Relaxed structures from a DFT study of Fe on Cu's site in CuAl2 (I4/mcm)

They can include metastable forms and reference structures, such as a clean host or a free molecule. Learned potentials proposed many of the starting structures, and made any amorphous part.

A periodic cell (Al64Cu31Fe, net moment 1.6 μB), relaxed in r2SCAN:
96
Lattice="12.0007 0 0 0 12.0007 0 0 0 9.6017" pbc="T T T"
Al 2.003 0.93 0.041
Al 11.071 2.003 0.041
Al 0.93 9.998 0.041
Al 9.998 11.071 0.041
Fe 0 0 1.2
Cu 6 0 1.2
Cu 3.008 3.008 1.2
Cu 8.993 3.008 1.2
Cu 0 6 1.2
Cu 6 6 1.2
Cu 3.008 8.993 1.2
Cu 8.993 8.993 1.2
Al 9.998 0.93 2.359
Al 3.964 0.958 2.409
Al 0.93 2.003 2.359
Al 6.955 2.048 2.403
Al 5.04 3.959 2.402
Al 11.042 3.964 2.409
Al 2.048 5.045 2.403
Al 8.041 5.04 2.402
Al 3.959 6.961 2.402
Al 9.952 6.955 2.403
Al 0.958 8.037 2.409
Al 6.961 8.041 2.402
Al 5.045 9.952 2.403
Al 11.071 9.998 2.359
Al 8.037 11.042 2.409
Al 2.003 11.071 2.359
Cu 0 0 3.631
Cu 6 0 3.604
Cu 2.984 2.991 3.592
Cu 9.009 2.984 3.592
Cu 0 6 3.604
Cu 6 6 3.602
Cu 2.991 9.016 3.592
Cu 9.016 9.009 3.592
Al 2.05 0.964 4.806
Al 8.05 0.958 4.795
Al 5.049 2.054 4.8
Al 11.037 2.05 4.806
Al 0.958 3.951 4.795
Al 6.961 3.955 4.8
Al 3.955 5.04 4.8
Al 9.947 5.049 4.8
Al 2.054 6.951 4.8
Al 8.046 6.961 4.8
Al 5.04 8.046 4.8
Al 11.043 8.05 4.795
Al 6.951 9.947 4.8
Al 0.964 9.951 4.806
Al 3.951 11.043 4.795
Al 9.951 11.037 4.806
Cu 0 0 6.001
Cu 6 0 6.001
Cu 3.003 3.003 6.001
Cu 8.998 3.003 6.001
Cu 0 6 6.001
Cu 6 6 6.001
Cu 3.003 8.998 6.001
Cu 8.998 8.998 6.001
Al 3.951 0.958 7.207
Al 9.951 0.964 7.196
Al 0.964 2.05 7.196
Al 6.951 2.054 7.202
Al 5.04 3.955 7.202
Al 11.043 3.951 7.207
Al 2.054 5.049 7.202
Al 8.046 5.04 7.202
Al 3.955 6.961 7.202
Al 9.947 6.951 7.202
Al 0.958 8.05 7.207
Al 6.961 8.046 7.202
Al 5.049 9.947 7.202
Al 11.037 9.951 7.196
Al 2.05 11.037 7.196
Al 8.05 11.043 7.207
Cu 0 0 8.371
Cu 6 0 8.398
Cu 2.991 2.984 8.41
Cu 9.016 2.991 8.41
Cu 0 6 8.398
Cu 6 6 8.401
Cu 2.984 9.009 8.41
Cu 9.009 9.016 8.41
Al 8.037 0.958 9.593
Al 5.045 2.048 9.599
Al 0.958 3.964 9.593
Al 6.961 3.959 9.6
Al 3.959 5.04 9.6
Al 9.952 5.045 9.599
Al 2.048 6.955 9.599
Al 8.041 6.961 9.6
Al 5.04 8.041 9.6
Al 11.042 8.037 9.593
Al 6.955 9.952 9.599
Al 3.964 11.042 9.593
